Relaxed surfaces of NdAsO4 (P21/c)

Miller indices refer to the conventional cell with roughly a = 6.8 Å, b = 7.2 Å, c = 8.4 Å, beta = 126.2°. A slab's termination, or an adsorbate's site, needn't be the most stable one. Unless it was free, the lattice is the bulk crystal's, which may come from another functional.

A (011) slab (12 As, 12 Nd and 48 O atoms), relaxed in r2SCAN+rVV10:
72
Lattice="6.6643 0 0 1.7574 9.7403 0 0 0 31.0509" pbc="T T F"
O 4.294 2.139 7.76
O 6.642 3.733 8.58
As 5.482 2.532 8.877
Nd 2.221 2.405 8.991
O 6.562 1.269 9.314
O 4.51 6.147 9.393
O 2.418 0.09 9.626
O 2.128 4.65 9.649
O 4.475 3.079 10.139
O 6.464 8.142 10.135
As 3.215 5.75 10.348
Nd 6.618 5.673 10.296
O 2.054 6.975 10.596
As 5.264 9.173 10.746
Nd 1.887 9.309 10.99
O 2.169 2.245 11.303
O 4.53 0.555 11.503
O 4.164 8.462 11.827
O 6.604 3.834 11.927
O 3.77 5.241 11.87
As 1.062 2.715 12.485
Nd 4.335 2.822 12.473
O 6.304 6.496 12.556
O 6.798 1.339 12.834
O 1.629 8.381 13.283
O 2.161 3.199 13.654
Nd 4.056 6.948 13.696
As 7.323 7.074 13.759
O 4.267 1.195 14.327
O 4.405 4.585 14.381
O 1.802 5.99 14.357
O 3.801 9.192 14.651
O 6.196 7.625 14.886
O 6.448 2.939 15.055
Nd 6.505 0.494 15.171
As 3.102 0.548 15.361
As 5.32 4.028 15.69
Nd 1.917 4.083 15.88
O 1.973 1.637 15.996
O 3.983 6.692 16.165
O 6.378 5.124 16.4
O 4.155 3.382 16.724
O 1.713 8.327 16.694
O 5.774 9.732 16.67
As 2.856 7.242 17.292
O 6.261 1.377 17.397
Nd 6.123 7.369 17.355
O 1.886 5.936 17.768
O 1.624 3.237 18.217
O 3.875 7.821 18.495
Nd 4.086 1.754 18.578
As 0.696 1.861 18.566
O 1.818 0.742 19.124
O 6.015 5.854 19.224
O 6.409 9.076 19.181
O 3.892 4.022 19.548
O 6.252 2.331 19.748
Nd 1.628 5.008 20.061
As 4.915 5.144 20.304
O 1.461 7.342 20.454
As 6.964 8.567 20.703
Nd 3.561 8.644 20.755
O 3.947 1.498 20.912
O 3.715 6.175 20.916
O 6.004 4.486 21.425
O 8.052 9.667 21.402
O 1.859 3.307 21.737
O 5.669 8.17 21.657
Nd 6.201 2.171 22.06
As 2.94 2.045 22.174
O 1.78 0.843 22.471
O 4.128 2.437 23.291

A (010) slab (8 As, 8 Nd and 32 O atoms), relaxed in r2SCAN+rVV10:
48
Lattice="6.6643 0 0 1.7574 6.6765 0 0 0 29.7624" pbc="T T F"
O 6.085 1.63 7.91
O 1.958 0.262 8.362
As 0.796 1.399 8.841
Nd 3.987 1.465 8.959
O 1.815 2.756 9.021
O 4.114 3.91 9.174
O 6.284 5.835 9.462
As 5.25 4.679 10.154
O 0.209 0.76 10.317
Nd 1.934 4.866 10.259
O 6.409 3.603 10.733
O 4.158 1.548 11.302
O 4.222 5.263 11.375
O 2.017 3.235 12.013
Nd 6.449 1.89 12.424
O 8.196 5.936 12.407
As 3.068 2.016 12.511
O 1.969 0.859 13.018
O 6.284 4.083 13.529
O 4.083 2.645 13.707
As 7.324 5.379 13.745
Nd 4.082 5.235 13.799
O 6.183 6.597 14.055
O 6.556 1.564 14.872
O 1.866 5.113 14.89
O 2.238 0.08 15.707
As 1.097 1.297 16.018
Nd 4.339 1.442 15.964
O 4.339 4.031 16.055
O 2.138 2.594 16.233
O 6.453 5.817 16.744
As 5.353 4.661 17.252
Nd 1.972 4.787 17.338
O 0.225 0.741 17.355
O 6.405 3.442 17.749
O 4.2 1.414 18.388
O 4.264 5.128 18.461
O 2.013 3.074 19.029
O 8.213 5.916 19.446
Nd 6.487 1.811 19.504
As 3.172 1.997 19.608
O 2.138 0.842 20.301
O 4.308 2.767 20.589
O 6.607 3.921 20.741
Nd 4.434 5.212 20.803
As 7.626 5.277 20.921
O 6.464 6.415 21.401
O 2.337 5.046 21.852

A (001) slab (8 As, 8 Nd and 32 O atoms), relaxed in r2SCAN+rVV10:
48
Lattice="6.6643 0 0 0 7.092 0 0 0 28.6508" pbc="T T F"
O 0.778 2.545 7.832
O 0.272 5.781 8.43
O 4.996 1.057 8.528
As 6.136 2.278 8.863
O 5.001 3.554 9.069
Nd 2.732 2.325 9.205
O 2.627 7.077 9.339
As 1.432 5.9 9.603
Nd 4.866 5.926 9.619
O 2.483 4.59 9.898
O 0.396 1.943 10.267
O 0.553 6.08 11.051
O 4.794 0.558 11.289
O 2.728 2.347 11.669
O 4.52 4.877 11.743
As 3.659 1.12 12.404
Nd 0.254 1.044 12.474
O 0.093 3.502 12.764
Nd 2.283 4.622 12.824
O 2.515 7.059 12.834
As 5.557 4.653 13.053
O 4.716 1.662 13.585
O 6.407 6.005 13.602
O 4.413 4.349 14.261
O 2.252 2.743 14.39
O 0.257 1.087 15.049
O 1.948 5.43 15.066
As 1.107 2.439 15.598
O 4.149 0.033 15.817
Nd 4.382 2.47 15.827
O 6.571 3.59 15.887
As 3.005 5.972 16.247
Nd 6.411 6.048 16.177
O 2.144 2.215 16.907
O 3.936 4.745 16.982
O 1.87 6.534 17.361
O 6.111 1.012 17.599
O 6.268 5.149 18.383
O 4.181 2.502 18.753
Nd 1.798 1.166 19.032
As 5.233 1.192 19.048
O 4.037 0.015 19.312
Nd 3.932 4.767 19.446
O 1.663 3.538 19.582
As 0.528 4.814 19.788
O 1.668 6.036 20.123
O 6.392 1.311 20.221
O 5.887 4.547 20.819

A (021) slab (16 As, 16 Nd and 64 O atoms), relaxed in r2SCAN+rVV10:
96
Lattice="6.6643 0 0 -3.1495 15.1196 0 0 0 28.541" pbc="T T F"
O -0.89 13.794 7.987
O 2.133 1.637 8.532
O -0.606 6.347 8.504
O 1.734 8.099 8.8
O -0.382 3.012 8.869
O -0.35 10.58 8.882
O 1.658 12.66 8.931
O 4.59 0.05 9.075
As 0.392 13.8 9.063
Nd -2.854 14.019 9.382
As 0.579 7.046 9.464
As 0.981 2.324 9.554
Nd 3.986 6.938 9.617
O 3.923 9.249 9.553
Nd 4.179 2.273 9.674
Nd 1.769 10.407 9.863
As -1.621 10.464 9.933
O 3.915 11.741 9.909
O 1.67 6.028 10.302
O 0.332 1.044 10.513
O 2.055 3.259 10.49
O -0.447 7.903 10.524
O -0.504 13.677 10.518
O 4.301 4.78 10.775
O -1.054 10.413 11.527
O 3.37 13.887 11.75
O 4.16 1.379 11.821
O 1.414 11.807 11.781
O 3.951 7.341 11.897
O 1.757 9.111 11.941
O -0.361 3.367 11.973
As 5.212 4.634 12.206
Nd 1.797 4.74 12.353
O -0.387 5.878 12.598
Nd -0.811 12.646 12.641
As 2.436 12.804 12.659
As 2.848 8.208 12.848
Nd -0.514 8.339 12.844
Nd -0.213 1.124 12.921
O -1.174 15.039 12.948
As 3.03 1.212 13.075
O 1.904 2.459 13.227
O 4.037 4.353 13.382
O 1.306 13.742 13.495
O 1.855 7.084 13.626
O 3.604 11.99 13.558
O 3.944 9.046 13.802
O -0.504 10.583 14.098
O 4.018 1.21 14.444
O -0.429 2.747 14.739
O 1.659 4.709 14.915
O -0.941 13.171 15.046
O 3.426 14.923 14.983
O -0.522 7.44 15.159
O 1.61 9.334 15.314
As 0.485 10.581 15.466
Nd 3.727 10.669 15.62
O 1.539 11.873 15.593
Nd 4.029 3.454 15.697
As 0.667 3.585 15.693
O 3.902 5.915 15.943
As -2.071 14.109 15.882
Nd 1.176 14.266 15.9
Nd 1.718 7.053 16.188
As 4.967 7.159 16.335
O 1.758 2.682 16.6
O -0.437 4.452 16.644
O 3.876 8.426 16.568
O -0.645 10.414 16.72
O 3.66 13.026 16.791
O -1.049 15.105 16.761
O 4.569 1.38 17.014
O -0.786 7.013 17.766
O 3.962 3.89 18.017
O 3.183 10.749 18.028
O 0.869 13.236 18.023
O 1.459 8.534 18.051
O 1.845 5.765 18.239
O 6.264 0.052 18.632
As 5.135 1.329 18.608
Nd 1.745 1.386 18.678
Nd -0.472 4.855 18.924
Nd -0.664 9.52 18.867
O -0.409 2.544 18.988
As 2.534 9.469 18.987
As 2.935 4.747 19.077
Nd 3.219 12.894 19.159
O -1.075 11.742 19.466
As -0.027 13.113 19.478
O -1.292 14.252 19.611
O 3.865 1.213 19.659
O 1.781 3.694 19.741
O 3.896 8.781 19.672
O 4.121 5.446 20.037
O 1.382 10.156 20.009
O 1.255 13.118 20.554

A (011) slab (20 As, 20 Nd and 80 O atoms), relaxed in r2SCAN+rVV10 with the first 48 atoms held:
120
Lattice="6.6643 0 0 1.7574 9.7403 0 0 0 40.7735" pbc="T T F"
As 5.32 4.032 15.691
Nd 1.921 4.08 15.849
O 1.978 1.648 15.975
O 3.99 6.671 16.137
O 6.384 5.147 16.361
O 4.035 0.018 16.669
O 4.164 3.394 16.743
O 1.711 8.307 16.703
As 2.867 7.219 17.276
Nd 6.132 7.373 17.334
O 6.248 1.333 17.483
O 1.933 5.88 17.723
O 1.582 3.273 18.189
O 3.931 7.82 18.43
Nd 4.047 1.78 18.578
As 0.648 1.934 18.636
O 1.804 0.846 19.21
O 6.015 5.759 19.17
O 6.144 9.135 19.243
O 3.795 4.006 19.551
O 6.189 2.482 19.775
O 1.537 7.505 19.937
Nd 1.594 5.072 20.063
As 4.859 5.121 20.221
As 7.078 8.608 20.553
Nd 3.678 8.657 20.71
O 3.735 6.225 20.837
O 3.99 1.507 20.998
O 8.142 9.724 21.222
O 5.793 4.594 21.53
O 1.711 3.143 21.564
O 5.922 7.971 21.604
As 2.867 2.055 22.137
Nd 6.132 2.209 22.195
O 1.341 5.909 22.344
O 1.933 0.716 22.584
O 3.339 7.849 23.05
O 3.931 2.656 23.291
Nd 5.805 6.356 23.44
As 2.405 6.511 23.498
O 6.015 0.595 24.031
O 6.144 3.972 24.104
O 3.561 5.423 24.071
O 5.552 8.582 24.412
O 1.282 7.059 24.636
O 1.537 2.341 24.798
Nd 3.351 9.649 24.925
As 6.616 9.698 25.082
O 4.287 2.141 7.749
O 6.632 3.733 8.581
As 5.472 2.53 8.87
Nd 2.211 2.402 8.983
O 6.552 1.267 9.307
O 4.499 6.146 9.387
O 2.414 0.083 9.611
O 2.116 4.645 9.657
O 4.458 3.072 10.13
O 6.459 8.136 10.13
As 3.207 5.747 10.347
Nd 6.607 5.671 10.297
O 2.047 6.972 10.602
As 5.259 9.17 10.735
Nd 1.883 9.31 10.989
O 2.146 2.218 11.291
O 4.525 0.553 11.489
O 4.16 8.468 11.824
O 6.588 3.826 11.919
O 3.778 5.239 11.864
As 1.046 2.705 12.474
Nd 4.324 2.811 12.462
O 6.301 6.502 12.559
O 6.781 1.338 12.846
O 1.631 8.394 13.282
O 2.152 3.204 13.628
Nd 4.059 6.945 13.691
As 7.327 7.087 13.754
O 4.268 1.189 14.317
O 1.806 5.996 14.338
O 4.399 4.559 14.374
O 3.798 9.183 14.671
O 6.204 7.645 14.884
O 6.449 2.925 15.092
Nd 6.501 0.497 15.208
As 3.105 0.55 15.356
As 7.074 3.44 25.418
Nd 3.678 3.492 25.566
O 3.73 1.065 25.682
O 5.732 6.084 25.89
O 1.474 4.546 26.103
O 3.466 7.733 26.435
O 7.537 9.17 26.399
O 5.911 2.8 26.457
As 4.609 6.642 27.02
O 1.363 0.785 27.146
Nd 7.878 6.784 27.083
O 3.642 5.335 27.491
O 3.398 2.651 27.928
O 5.635 7.228 28.215
Nd 5.855 1.178 28.311
As 2.468 1.284 28.299
O 3.591 0.163 28.854
O 1.112 5.262 28.95
O 8.158 8.491 28.91
O 5.654 3.436 29.285
O 1.369 1.771 29.482
Nd 3.389 4.42 29.784
As 6.677 4.559 30.038
O 3.225 6.758 30.171
As 2.065 7.982 30.426
Nd 5.33 8.058 30.476
O 5.721 0.917 30.643
O 5.477 5.593 30.643
O 3.156 9.084 31.117
O 1.101 3.907 31.162
O 7.438 7.583 31.387
O 3.627 2.722 31.466
Nd 1.304 1.587 31.79
As 4.707 1.459 31.903
O 3.547 0.256 32.193
O 5.892 1.848 33.025
